Relaxed structures from a DFT study of O on C's site at the C core of the basal 90° Shockley partial in SiC (P63mc)

They can include metastable forms and reference structures, such as a clean host or a free molecule. Learned potentials proposed many of the starting structures, and made any amorphous part.

The defect in the dipole's cell (C447OSi448, charge +2, net moment 2 μB), relaxed in r2SCAN:
896
Lattice="19.5527 -20.1928 -1.5565 17.7566 20.1928 1.5522 0 0 12.3107" pbc="T T T"
Si 8.986 -2.365 -0.171
C 17.57 -17.966 -0.02
Si 19.361 -17.34 -0.018
C 19.45 -15.45 -0.017
Si 15.938 -14.792 -0.015
Si 21.238 -14.823 -0.018
C 15.97 -12.904 -0.013
C 21.282 -12.923 -0.016
Si 14.206 -12.272 -0.012
Si 19.511 -12.287 -0.014
Si 24.853 -12.316 -0.021
C 14.206 -10.401 -0.01
C 19.522 -10.397 -0.011
C 24.866 -10.405 -0.014
Si 12.432 -9.789 -0.012
Si 17.744 -9.765 -0.01
Si 23.085 -9.76 -0.012
Si 28.433 -9.769 -0.015
C 12.417 -7.917 -0.015
C 17.724 -7.874 -0.006
C 23.078 -7.849 -0.008
C 28.442 -7.838 -0.009
Si 8.883 -7.336 -0.024
Si 14.178 -7.284 -0.007
Si 19.493 -7.243 -0.006
Si 24.859 -7.205 -0.008
Si 30.234 -7.213 -0.017
C 8.887 -5.474 -0.044
C 14.139 -5.407 -0.002
C 19.442 -5.352 -0.003
C 24.832 -5.29 -0.002
C 30.259 -5.293 -0.022
Si 10.653 -4.884 -0.007
Si 5.401 -4.807 -0.027
Si 15.884 -4.749 0
Si 21.206 -4.709 -0.005
Si 32.078 -4.695 -0.014
Si 26.619 -4.628 0.029
C 10.655 -3.053 0.012
C 5.471 -2.904 -0.029
C 15.787 -2.858 0.008
C 21.094 -2.812 -0.007
C 32.158 -2.786 -0.02
Si 14.005 -2.255 0.012
Si 3.749 -2.241 -0.016
Si 19.274 -2.199 0.001
Si 24.651 -2.125 0.014
Si 30.372 -2.116 -0.031
C 13.805 -0.368 0.035
C 3.939 -0.341 0.007
C 19.067 -0.313 0.005
C 35.991 -0.305 -0.013
C 26.567 -2.688 0.086
Si 12.018 0.229 0.077
Si 27.183 0.546 0.352
Si 9.447 0.209 1.247
C 8.063 -2.919 1.401
Si 25.069 0.539 1.421
C 8.962 2.079 1.427
C 20.221 -17.98 1.524
Si 22.026 -17.359 1.526
C 22.115 -15.468 1.522
C 16.802 -15.432 1.523
Si 23.916 -14.856 1.516
Si 18.581 -14.806 1.522
C 13.325 -12.88 1.527
C 18.622 -12.913 1.524
C 23.953 -12.947 1.519
Si 16.856 -12.28 1.525
Si 22.178 -12.298 1.523
C 11.55 -10.406 1.528
C 16.861 -10.398 1.528
C 22.192 -10.399 1.526
C 27.54 -10.416 1.523
Si 9.774 -9.8 1.526
Si 15.087 -9.775 1.529
Si 20.41 -9.764 1.528
Si 25.761 -9.761 1.525
C 9.767 -7.933 1.515
C 15.067 -7.893 1.531
C 20.394 -7.864 1.532
C 25.763 -7.838 1.53
Si 11.538 -7.328 1.529
Si 16.829 -7.257 1.533
Si 22.169 -7.23 1.531
Si 27.549 -7.196 1.534
C 11.522 -5.471 1.533
C 6.261 -5.427 1.513
C 16.779 -5.372 1.538
C 22.123 -5.333 1.534
C 27.557 -5.273 1.545
Si 8.028 -4.832 1.472
Si 13.256 -4.791 1.537
Si 18.533 -4.727 1.537
Si 23.895 -4.682 1.535
Si 29.382 -4.664 1.531
C 2.878 -2.863 1.531
C 18.422 -2.833 1.541
C 23.782 -2.784 1.537
C 29.45 -2.762 1.531
Si 6.337 -2.355 1.496
Si 11.423 -2.321 1.542
Si 21.944 -2.178 1.536
Si 33.109 -2.178 1.524
O 6.272 -0.534 1.529
C 1.317 -0.317 1.541
C 21.704 -0.293 1.534
C 33.344 -0.283 1.501
Si 3.105 0.311 1.546
Si 19.9 0.33 1.546
Si 35.149 0.338 1.52
Si 29.925 0.402 1.516
C 3.335 2.193 1.537
C 19.731 2.222 1.547
Si 5.158 2.797 1.528
Si 10.761 2.751 1.527
Si 21.471 2.871 1.544
Si 31.856 2.899 1.54
C 5.244 4.687 1.53
C 10.687 4.651 1.537
C 16.071 4.712 1.547
C 21.399 4.754 1.547
C 31.919 4.782 1.54
Si 7.055 5.298 1.512
Si 12.473 5.312 1.545
Si 17.841 5.357 1.546
Si 28.426 5.465 1.547
C 7.077 7.218 1.529
C 12.444 7.222 1.544
C 17.801 7.253 1.545
C 23.121 7.289 1.548
C 28.426 7.327 1.543
Si 10.655 7.847 1.54
Si 16.014 7.87 1.545
Si 21.343 7.893 1.546
Si 26.652 7.924 1.549
C 10.658 9.766 1.543
C 16.008 9.765 1.544
C 21.331 9.773 1.543
C 26.644 9.785 1.541
Si 14.23 10.4 1.544
Si 19.559 10.399 1.543
Si 24.869 10.393 1.541
C 14.251 12.307 1.546
C 19.572 12.292 1.542
C 24.868 12.265 1.537
Si 16.039 12.928 1.544
Si 21.346 12.903 1.539
C 16.092 14.824 1.545
C 21.385 14.79 1.537
Si 17.885 15.448 1.543
C 17.995 17.347 1.545
Si 16.244 17.992 1.545
C 13.188 -2.901 1.551
Si 16.62 -2.218 1.55
Si 27.657 -2.105 1.6
C 11.209 -0.429 1.599
C 16.403 -0.332 1.568
Si 14.581 0.283 1.596
C 14.388 2.176 1.561
C 30.081 2.29 1.554
C 24.916 2.385 1.553
Si 16.16 2.822 1.554
Si 26.663 3 1.598
C 26.666 4.851 1.572
Si 23.147 5.411 1.552
C 28.151 -0.243 1.716
C 8.776 -0.554 2.768
Si 8.886 -7.327 3.046
C 8.885 -5.457 3.023
Si 8.897 -2.375 2.975
Si 24.685 -2.127 3.046
C 30.795 -0.251 3.015
C 24.414 -0.24 3.005
C 6.077 2.093 3.02
Si 7.959 2.708 2.98
C 7.955 4.627 3.031
C 17.566 -17.964 3.059
Si 19.358 -17.338 3.061
C 19.448 -15.448 3.061
Si 15.947 -14.779 3.063
Si 21.236 -14.822 3.059
C 15.976 -12.897 3.065
C 21.281 -12.923 3.061
Si 14.209 -12.274 3.068
Si 19.51 -12.287 3.063
Si 24.856 -12.318 3.056
C 14.208 -10.403 3.069
C 19.521 -10.397 3.067
C 24.868 -10.406 3.063
Si 12.435 -9.793 3.067
Si 17.743 -9.767 3.068
Si 23.086 -9.761 3.065
Si 28.433 -9.767 3.065
C 12.423 -7.927 3.065
C 17.723 -7.875 3.072
C 23.078 -7.849 3.069
C 28.442 -7.837 3.074
Si 14.179 -7.285 3.069
Si 19.492 -7.243 3.071
Si 24.859 -7.206 3.069
Si 30.234 -7.213 3.075
C 14.141 -5.408 3.074
C 19.44 -5.353 3.076
C 24.834 -5.293 3.07
C 30.26 -5.293 3.082
Si 10.647 -4.852 3.062
Si 5.414 -4.8 3.059
Si 15.882 -4.748 3.078
Si 21.204 -4.711 3.074
Si 32.084 -4.702 3.072
Si 26.622 -4.63 3.074
C 10.631 -2.981 3.075
C 5.504 -2.892 3.055
C 15.781 -2.854 3.088
C 21.088 -2.816 3.075
C 32.175 -2.802 3.075
C 26.574 -2.692 3.075
Si 13.993 -2.25 3.1
Si 3.769 -2.241 3.07
Si 19.271 -2.2 3.081
Si 30.403 -2.122 3.068
C 3.967 -0.343 3.081
C 19.059 -0.315 3.08
C 35.987 -0.303 3.069
Si 5.741 0.244 3.112
Si 0.485 0.324 3.085
Si 17.256 0.312 3.096
Si 22.553 0.364 3.054
Si 32.553 0.367 3.051
C 11.664 2.113 3.102
C 17.077 2.205 3.09
C 22.359 2.249 3.084
C 32.703 2.256 3.073
C 27.525 2.377 3.144
Si 13.46 2.779 3.1
Si 18.83 2.846 3.084
Si 24.071 2.937 3.103
Si 34.48 2.874 3.071
Si 29.276 3.004 3.088
C 13.38 4.678 3.087
C 18.745 4.732 3.084
C 24.033 4.805 3.101
C 29.298 4.852 3.081
Si 9.762 5.273 3.072
Si 15.16 5.334 3.087
Si 20.502 5.379 3.085
Si 31.069 5.44 3.079
Si 25.783 5.453 3.106
C 9.758 7.2 3.078
C 15.124 7.238 3.084
C 20.466 7.267 3.084
C 25.771 7.318 3.091
Si 7.979 7.855 3.071
Si 13.335 7.858 3.084
Si 18.685 7.881 3.083
Si 23.995 7.912 3.086
Si 29.311 7.924 3.083
C 13.333 9.765 3.084
C 18.674 9.769 3.082
C 23.985 9.78 3.081
Si 11.553 10.413 3.082
Si 16.899 10.399 3.083
Si 22.214 10.399 3.081
C 11.568 12.339 3.084
C 16.919 12.299 3.083
C 22.221 12.285 3.078
Si 13.365 12.947 3.083
Si 18.699 12.919 3.081
Si 23.995 12.883 3.073
C 13.409 14.85 3.083
C 18.751 14.812 3.082
Si 20.532 15.431 3.079
Si 15.218 15.464 3.083
C 15.32 17.365 3.083
Si 18.893 17.979 3.086
C 13.712 -0.369 3.157
Si 11.832 0.213 3.213
Si 27.861 0.571 3.428
Si 8.439 0.23 4.388
C 8.082 -3.005 4.526
Si 29.977 0.543 4.485
C 8.807 2.091 4.53
C 20.224 -17.979 4.595
Si 22.03 -17.357 4.598
C 22.116 -15.467 4.594
C 16.8 -15.433 4.601
Si 23.918 -14.858 4.589
Si 18.58 -14.806 4.601
C 13.322 -12.887 4.606
C 18.622 -12.913 4.603
C 23.954 -12.948 4.593
Si 16.856 -12.279 4.605
Si 22.178 -12.298 4.598
C 11.55 -10.406 4.606
C 16.861 -10.397 4.608
C 22.193 -10.399 4.603
C 27.539 -10.416 4.6
Si 9.775 -9.802 4.6
Si 15.087 -9.774 4.608
Si 20.411 -9.763 4.606
Si 25.761 -9.76 4.603
C 9.767 -7.936 4.586
C 15.066 -7.891 4.61
C 20.396 -7.862 4.609
C 25.761 -7.836 4.608
Si 11.536 -7.328 4.599
Si 16.828 -7.257 4.611
Si 22.172 -7.227 4.609
Si 27.544 -7.187 4.613
C 11.519 -5.468 4.599
C 6.262 -5.443 4.591
C 16.778 -5.372 4.616
C 22.13 -5.328 4.611
C 27.534 -5.25 4.624
Si 8.034 -4.865 4.572
Si 13.26 -4.802 4.616
Si 18.532 -4.728 4.615
Si 23.906 -4.675 4.609
Si 29.337 -4.615 4.608
C 2.89 -2.86 4.61
C 13.198 -2.92 4.631
C 18.42 -2.834 4.62
C 23.816 -2.768 4.602
C 29.334 -2.635 4.603
Si 6.404 -2.296 4.6
Si 16.621 -2.218 4.627
Si 21.956 -2.176 4.607
Si 33.12 -2.178 4.605
C 6.628 -0.399 4.603
C 1.353 -0.317 4.626
C 16.416 -0.332 4.634
C 21.708 -0.293 4.588
C 33.347 -0.283 4.602
Si 19.899 0.33 4.61
Si 35.148 0.339 4.61
Si 25.118 0.394 4.596
C 3.363 2.186 4.619
C 14.404 2.179 4.634
C 19.726 2.222 4.622
C 24.96 2.288 4.632
C 30.134 2.389 4.619
Si 10.698 2.69 4.617
Si 5.2 2.766 4.614
Si 16.167 2.825 4.629
Si 21.465 2.87 4.621
Si 31.889 2.941 4.615
C 10.66 4.619 4.619
C 5.259 4.668 4.602
C 16.076 4.714 4.625
C 21.397 4.755 4.623
C 26.663 4.838 4.647
C 31.937 4.809 4.616
Si 7.067 5.287 4.59
Si 12.458 5.296 4.623
Si 17.843 5.359 4.623
Si 23.142 5.423 4.628
Si 28.426 5.454 4.63
C 7.08 7.212 4.606
C 12.438 7.214 4.621
C 17.802 7.254 4.622
C 23.117 7.296 4.625
C 28.426 7.32 4.623
Si 10.654 7.85 4.617
Si 16.016 7.87 4.622
Si 21.341 7.897 4.622
Si 26.652 7.922 4.627
C 10.658 9.768 4.62
C 16.008 9.766 4.621
C 21.33 9.775 4.619
C 26.644 9.782 4.617
Si 14.23 10.402 4.621
Si 19.559 10.401 4.62
Si 24.87 10.395 4.617
C 14.251 12.31 4.622
C 19.575 12.294 4.619
C 24.87 12.269 4.611
Si 16.039 12.929 4.621
Si 21.349 12.907 4.618
C 16.092 14.825 4.621
C 21.394 14.797 4.616
Si 17.887 15.45 4.622
C 17.996 17.35 4.625
Si 16.243 17.993 4.624
Si 11.434 -2.376 4.653
Si 27.385 -2.076 4.667
Si 3.168 0.302 4.65
Si 14.607 0.285 4.656
Si 26.666 2.982 4.671
C 26.896 -0.235 4.781
C 11.037 -0.546 4.881
C 9.497 -0.556 5.633
Si 8.99 -2.388 6.014
C 17.57 -17.965 6.133
Si 19.361 -17.338 6.134
C 19.45 -15.448 6.137
Si 15.937 -14.792 6.14
Si 21.239 -14.821 6.135
C 15.97 -12.904 6.142
C 21.283 -12.923 6.138
Si 14.206 -12.272 6.144
Si 19.511 -12.287 6.141
Si 24.853 -12.316 6.134
C 14.206 -10.401 6.145
C 19.522 -10.397 6.144
C 24.865 -10.405 6.14
Si 12.432 -9.79 6.146
Si 17.744 -9.765 6.146
Si 23.085 -9.76 6.143
Si 28.433 -9.768 6.14
C 12.416 -7.918 6.145
C 17.724 -7.873 6.149
C 23.078 -7.849 6.147
C 28.442 -7.837 6.146
Si 8.887 -7.352 6.126
Si 19.493 -7.243 6.149
Si 24.859 -7.205 6.147
Si 30.234 -7.213 6.138
C 8.896 -5.504 6.104
C 30.259 -5.292 6.133
Si 5.412 -4.806 6.131
Si 32.078 -4.695 6.141
C 5.5 -2.914 6.123
C 21.094 -2.812 6.149
C 32.157 -2.786 6.135
Si 30.371 -2.116 6.124
C 24.257 -0.261 6.108
C 35.999 -0.304 6.141
C 30.635 -0.221 6.078
Si 22.498 0.357 6.137
Si 32.493 0.374 6.121
Si 7.962 2.728 6.107
C 7.96 4.643 6.133
Si 7.979 7.857 6.148
Si 14.177 -7.284 6.151
C 14.138 -5.407 6.158
C 19.442 -5.352 6.152
C 24.832 -5.29 6.153
Si 10.655 -4.893 6.15
Si 15.883 -4.749 6.158
Si 21.206 -4.709 6.15
Si 26.619 -4.628 6.185
C 10.665 -3.063 6.171
C 15.785 -2.858 6.168
C 26.567 -2.688 6.242
Si 14.003 -2.255 6.175
Si 3.792 -2.237 6.152
Si 19.273 -2.199 6.156
Si 24.651 -2.125 6.169
C 13.798 -0.367 6.2
C 4.062 -0.345 6.198
C 19.066 -0.312 6.16
Si 5.939 0.243 6.238
Si 0.489 0.324 6.154
Si 17.251 0.312 6.175
C 6.103 2.132 6.168
C 11.696 2.118 6.159
C 17.074 2.204 6.17
C 22.351 2.249 6.156
C 32.692 2.257 6.151
C 27.514 2.358 6.222
Si 13.474 2.794 6.165
Si 18.83 2.844 6.164
Si 24.067 2.94 6.154
Si 34.475 2.872 6.151
Si 29.268 2.956 6.174
C 13.386 4.687 6.163
C 18.745 4.731 6.163
C 24.031 4.806 6.16
C 29.292 4.824 6.167
Si 9.764 5.282 6.152
Si 15.164 5.339 6.162
Si 20.503 5.378 6.163
Si 31.063 5.431 6.158
Si 25.783 5.451 6.179
C 9.76 7.207 6.156
C 15.126 7.24 6.161
C 20.466 7.267 6.161
C 25.771 7.316 6.167
Si 13.337 7.858 6.159
Si 18.685 7.881 6.161
Si 23.995 7.911 6.163
Si 29.311 7.925 6.16
C 13.335 9.763 6.159
C 18.674 9.769 6.159
C 23.986 9.779 6.157
Si 11.556 10.41 6.159
Si 16.899 10.4 6.16
Si 22.213 10.397 6.158
C 11.574 12.328 6.162
C 16.919 12.3 6.16
C 22.22 12.28 6.155
Si 13.368 12.944 6.163
Si 18.7 12.92 6.159
Si 23.993 12.876 6.151
C 13.415 14.846 6.164
C 18.753 14.813 6.158
Si 20.537 15.433 6.159
Si 15.221 15.463 6.162
C 15.327 17.363 6.163
Si 18.905 17.979 6.165
Si 12.006 0.225 6.258
Si 27.183 0.547 6.508
Si 9.433 0.206 7.419
C 8.075 -3.032 7.541
Si 8.034 -4.88 7.624
Si 25.069 0.539 7.576
C 8.973 2.094 7.59
C 20.219 -17.98 7.673
Si 22.025 -17.356 7.671
C 22.114 -15.466 7.674
C 16.803 -15.432 7.678
Si 23.915 -14.855 7.669
Si 18.581 -14.806 7.676
C 13.325 -12.881 7.683
C 18.622 -12.913 7.679
C 23.953 -12.946 7.674
Si 16.856 -12.28 7.68
Si 22.178 -12.297 7.677
C 11.55 -10.408 7.685
C 16.861 -10.398 7.683
C 22.192 -10.398 7.681
C 27.54 -10.415 7.679
Si 9.775 -9.803 7.682
Si 15.087 -9.776 7.685
Si 20.41 -9.764 7.683
Si 25.76 -9.761 7.68
C 9.767 -7.939 7.673
C 15.067 -7.893 7.687
C 20.394 -7.864 7.687
C 25.762 -7.838 7.685
Si 11.535 -7.326 7.689
Si 16.829 -7.257 7.689
Si 22.17 -7.229 7.686
Si 27.549 -7.196 7.69
C 6.258 -5.45 7.669
C 11.516 -5.465 7.698
C 16.779 -5.372 7.695
C 22.123 -5.333 7.689
C 27.557 -5.273 7.701
Si 13.25 -4.788 7.696
Si 18.533 -4.727 7.693
Si 23.895 -4.682 7.69
Si 29.382 -4.664 7.687
C 2.886 -2.868 7.681
C 13.179 -2.897 7.713
C 18.422 -2.833 7.697
C 23.783 -2.784 7.692
C 29.45 -2.762 7.686
Si 6.379 -2.36 7.678
Si 11.411 -2.312 7.706
Si 16.621 -2.217 7.707
Si 21.945 -2.178 7.691
Si 33.108 -2.178 7.677
C 1.338 -0.317 7.688
C 16.405 -0.331 7.724
C 21.704 -0.293 7.689
C 33.343 -0.282 7.653
Si 3.147 0.304 7.698
Si 19.901 0.33 7.701
Si 35.148 0.339 7.67
Si 29.924 0.402 7.671
C 3.348 2.192 7.69
C 14.39 2.178 7.717
C 19.731 2.222 7.702
C 30.08 2.29 7.709
C 24.916 2.385 7.708
Si 5.178 2.792 7.686
Si 10.761 2.759 7.686
Si 16.161 2.823 7.709
Si 21.471 2.871 7.699
Si 31.856 2.9 7.695
C 5.248 4.689 7.684
C 10.691 4.659 7.694
C 16.072 4.713 7.703
C 21.4 4.754 7.702
C 31.918 4.781 7.696
C 26.666 4.851 7.727
Si 7.057 5.306 7.667
Si 12.474 5.316 7.701
Si 17.842 5.358 7.701
Si 23.148 5.411 7.707
Si 28.426 5.465 7.702
C 7.077 7.224 7.684
C 12.446 7.225 7.699
C 17.801 7.253 7.7
C 23.121 7.289 7.703
C 28.426 7.326 7.698
Si 10.657 7.851 7.696
Si 16.015 7.87 7.7
Si 21.343 7.893 7.7
Si 26.652 7.923 7.704
C 10.658 9.768 7.698
C 16.008 9.766 7.699
C 21.331 9.771 7.697
C 26.645 9.784 7.695
Si 14.23 10.4 7.7
Si 19.559 10.399 7.698
Si 24.868 10.39 7.695
C 14.251 12.308 7.701
C 19.574 12.291 7.697
C 24.867 12.26 7.689
Si 16.039 12.928 7.699
Si 21.348 12.903 7.695
C 16.093 14.824 7.7
C 21.392 14.788 7.692
Si 17.888 15.449 7.699
C 17.999 17.347 7.7
Si 16.248 17.993 7.7
Si 27.657 -2.105 7.755
C 11.181 -0.421 7.789
Si 14.585 0.285 7.753
Si 26.663 3 7.753
C 6.754 -0.525 7.899
C 28.15 -0.242 7.872
C 8.279 -0.529 8.66
Si 8.813 -2.359 9.081
Si 7.944 2.72 9.135
C 17.566 -17.965 9.213
Si 19.357 -17.339 9.212
C 19.448 -15.449 9.215
Si 15.948 -14.779 9.218
Si 21.236 -14.821 9.213
C 15.976 -12.897 9.221
C 21.281 -12.922 9.216
Si 14.209 -12.274 9.223
Si 19.51 -12.287 9.219
Si 24.855 -12.317 9.212
C 14.208 -10.403 9.224
C 19.521 -10.397 9.222
C 24.867 -10.406 9.219
Si 12.434 -9.793 9.223
Si 17.744 -9.767 9.224
Si 23.085 -9.761 9.221
Si 28.433 -9.768 9.221
C 12.421 -7.925 9.223
C 17.724 -7.875 9.227
C 23.078 -7.849 9.224
C 28.442 -7.837 9.229
Si 8.885 -7.336 9.207
Si 14.178 -7.284 9.225
Si 19.493 -7.243 9.227
Si 24.859 -7.206 9.224
Si 30.234 -7.213 9.23
C 8.881 -5.475 9.188
C 14.14 -5.407 9.23
C 19.441 -5.353 9.231
C 24.834 -5.293 9.226
C 30.26 -5.293 9.238
Si 5.406 -4.817 9.215
Si 10.624 -4.832 9.217
Si 15.882 -4.747 9.234
Si 21.204 -4.711 9.229
Si 32.084 -4.702 9.227
Si 26.622 -4.63 9.23
C 5.49 -2.937 9.22
C 10.578 -2.937 9.232
C 15.78 -2.853 9.244
C 21.09 -2.816 9.23
C 32.175 -2.802 9.229
C 26.574 -2.692 9.23
Si 3.775 -2.248 9.22
Si 19.273 -2.2 9.236
Si 24.685 -2.127 9.201
Si 30.403 -2.122 9.223
C 3.961 -0.349 9.243
C 19.061 -0.315 9.235
C 30.795 -0.251 9.169
C 35.982 -0.303 9.216
C 24.414 -0.24 9.16
Si 0.478 0.323 9.223
Si 22.553 0.364 9.209
Si 32.553 0.367 9.205
C 6.063 2.125 9.214
C 17.078 2.205 9.245
C 22.359 2.249 9.239
C 32.703 2.256 9.228
Si 18.831 2.846 9.24
Si 34.48 2.874 9.225
Si 29.276 3.004 9.244
C 7.953 4.637 9.187
C 13.381 4.681 9.243
C 18.746 4.733 9.24
C 29.298 4.852 9.237
Si 9.761 5.277 9.226
Si 15.162 5.336 9.243
Si 20.503 5.379 9.24
Si 31.069 5.44 9.235
C 9.758 7.203 9.234
C 15.124 7.239 9.24
C 20.466 7.267 9.239
C 25.772 7.317 9.247
Si 7.978 7.857 9.227
Si 13.335 7.859 9.24
Si 18.685 7.881 9.238
Si 23.995 7.911 9.242
Si 29.311 7.923 9.238
C 13.333 9.765 9.239
C 18.674 9.768 9.237
C 23.985 9.777 9.236
Si 11.553 10.414 9.238
Si 16.899 10.399 9.238
Si 22.212 10.395 9.236
C 11.568 12.339 9.24
C 16.919 12.298 9.238
C 22.218 12.276 9.233
Si 13.365 12.947 9.238
Si 18.699 12.918 9.236
Si 23.991 12.872 9.228
C 13.408 14.849 9.238
C 18.752 14.81 9.236
Si 20.536 15.428 9.232
Si 15.217 15.464 9.237
C 15.319 17.365 9.235
Si 18.905 17.979 9.237
Si 13.992 -2.248 9.256
C 13.718 -0.365 9.314
Si 5.757 0.241 9.277
Si 17.26 0.313 9.25
C 11.67 2.12 9.258
C 27.525 2.377 9.3
Si 13.463 2.784 9.256
Si 24.071 2.937 9.259
C 24.033 4.805 9.256
Si 25.783 5.453 9.261
Si 11.845 0.223 9.371
Si 27.861 0.57 9.584
Si 8.333 0.218 10.477
Si 29.977 0.543 10.64
Si 22.02 -17.355 10.749
Si 23.913 -14.852 10.747
C 9.766 -7.933 10.75
C 11.512 -5.455 10.75
Si 8.023 -4.859 10.72
C 8.055 -2.996 10.673
C 21.708 -0.293 10.743
C 8.789 2.076 10.67
Si 7.062 5.286 10.746
C 20.217 -17.98 10.751
C 22.112 -15.466 10.751
C 16.801 -15.435 10.757
Si 18.58 -14.808 10.756
C 13.322 -12.887 10.762
C 18.622 -12.914 10.758
C 23.952 -12.945 10.751
Si 16.856 -12.28 10.76
Si 22.177 -12.297 10.755
C 11.549 -10.406 10.761
C 16.861 -10.398 10.763
C 22.192 -10.398 10.759
C 27.539 -10.418 10.756
Si 9.774 -9.799 10.759
Si 15.087 -9.774 10.762
Si 20.41 -9.763 10.761
Si 25.761 -9.761 10.758
C 15.067 -7.891 10.764
C 20.396 -7.862 10.765
C 25.761 -7.836 10.763
Si 11.533 -7.32 10.752
Si 16.829 -7.257 10.766
Si 22.172 -7.227 10.764
Si 27.544 -7.187 10.768
C 6.256 -5.449 10.753
C 16.779 -5.372 10.771
C 22.13 -5.328 10.767
C 27.535 -5.25 10.779
Si 13.256 -4.798 10.769
Si 18.533 -4.728 10.77
Si 23.906 -4.675 10.764
Si 29.337 -4.615 10.763
C 2.874 -2.867 10.756
C 13.188 -2.917 10.782
C 18.422 -2.834 10.774
C 23.816 -2.768 10.757
C 29.334 -2.635 10.759
Si 11.423 -2.364 10.8
Si 6.369 -2.306 10.75
Si 16.624 -2.217 10.781
Si 21.957 -2.176 10.763
Si 33.12 -2.178 10.759
Si 27.385 -2.076 10.823
C 1.316 -0.318 10.768
C 16.422 -0.331 10.788
C 33.347 -0.284 10.756
Si 3.108 0.306 10.767
Si 14.617 0.288 10.807
Si 19.9 0.33 10.766
Si 35.147 0.338 10.762
Si 25.118 0.394 10.752
C 3.345 2.189 10.768
C 14.407 2.18 10.789
C 19.727 2.222 10.778
C 24.96 2.288 10.788
C 30.134 2.389 10.775
Si 10.691 2.683 10.767
Si 5.179 2.782 10.76
Si 16.17 2.827 10.784
Si 21.465 2.87 10.776
Si 31.889 2.94 10.77
Si 26.666 2.982 10.827
C 10.655 4.614 10.773
C 5.25 4.678 10.767
C 16.077 4.715 10.78
C 21.397 4.755 10.779
C 26.663 4.838 10.803
C 31.937 4.809 10.772
Si 12.456 5.294 10.778
Si 17.844 5.359 10.779
Si 23.142 5.422 10.784
Si 28.426 5.454 10.785
C 7.079 7.212 10.762
C 12.436 7.212 10.777
C 17.802 7.254 10.778
C 23.118 7.296 10.781
C 28.426 7.32 10.779
Si 10.653 7.849 10.773
Si 16.016 7.871 10.777
Si 21.341 7.895 10.778
Si 26.653 7.922 10.783
C 10.658 9.767 10.776
C 16.008 9.766 10.777
C 21.329 9.773 10.776
C 26.645 9.782 10.775
Si 14.23 10.402 10.777
Si 19.557 10.398 10.776
Si 24.87 10.391 10.774
C 14.25 12.31 10.777
C 19.571 12.289 10.775
C 24.868 12.263 10.769
Si 16.039 12.928 10.776
Si 21.345 12.899 10.772
C 16.091 14.824 10.776
C 21.386 14.782 10.771
Si 17.885 15.449 10.773
C 17.993 17.348 10.773
Si 16.242 17.993 10.774
C 6.568 -0.411 10.852
C 26.896 -0.235 10.936
C 11.031 -0.534 11.013
C 9.484 -0.549 11.697
C 30.636 -0.221 12.234
C 24.257 -0.261 12.264
Si 0.475 0.324 12.307
Si 5.712 0.256 12.303
Si 17.252 0.312 12.331
Si 22.498 0.357 12.292
Si 32.495 0.374 12.277
C 6.063 2.104 12.336
C 11.695 2.117 12.31
C 17.075 2.204 12.326
C 22.351 2.249 12.312
C 32.693 2.256 12.307
Si 7.947 2.702 12.253
Si 13.474 2.795 12.319
Si 18.83 2.844 12.32
Si 24.067 2.94 12.31
Si 34.477 2.87 12.307
Si 29.268 2.956 12.329
C 7.949 4.624 12.287
C 13.385 4.686 12.317
C 18.745 4.731 12.318
C 24.031 4.806 12.316
C 29.292 4.824 12.322
Si 9.758 5.272 12.306
Si 15.164 5.339 12.317
Si 20.503 5.377 12.318
Si 31.063 5.43 12.313
Si 25.783 5.45 12.335
C 9.757 7.2 12.311
C 15.126 7.24 12.316
C 20.466 7.266 12.317
C 25.771 7.316 12.323
Si 7.977 7.855 12.304
Si 13.335 7.856 12.314
Si 18.685 7.881 12.317
Si 23.995 7.911 12.319
Si 29.31 7.925 12.315
C 13.334 9.762 12.314
C 18.674 9.768 12.316
C 23.985 9.778 12.314
Si 11.556 10.409 12.315
Si 16.898 10.399 12.316
Si 22.212 10.396 12.314
C 11.574 12.328 12.318
C 16.917 12.298 12.315
C 22.218 12.277 12.311
Si 13.368 12.944 12.318
Si 18.697 12.918 12.313
Si 23.991 12.873 12.308
C 13.414 14.846 12.319
C 18.748 14.81 12.313
Si 20.53 15.428 12.308
Si 15.22 15.463 12.316
C 15.327 17.363 12.317
Si 18.892 17.978 12.313
C 27.514 2.358 12.377
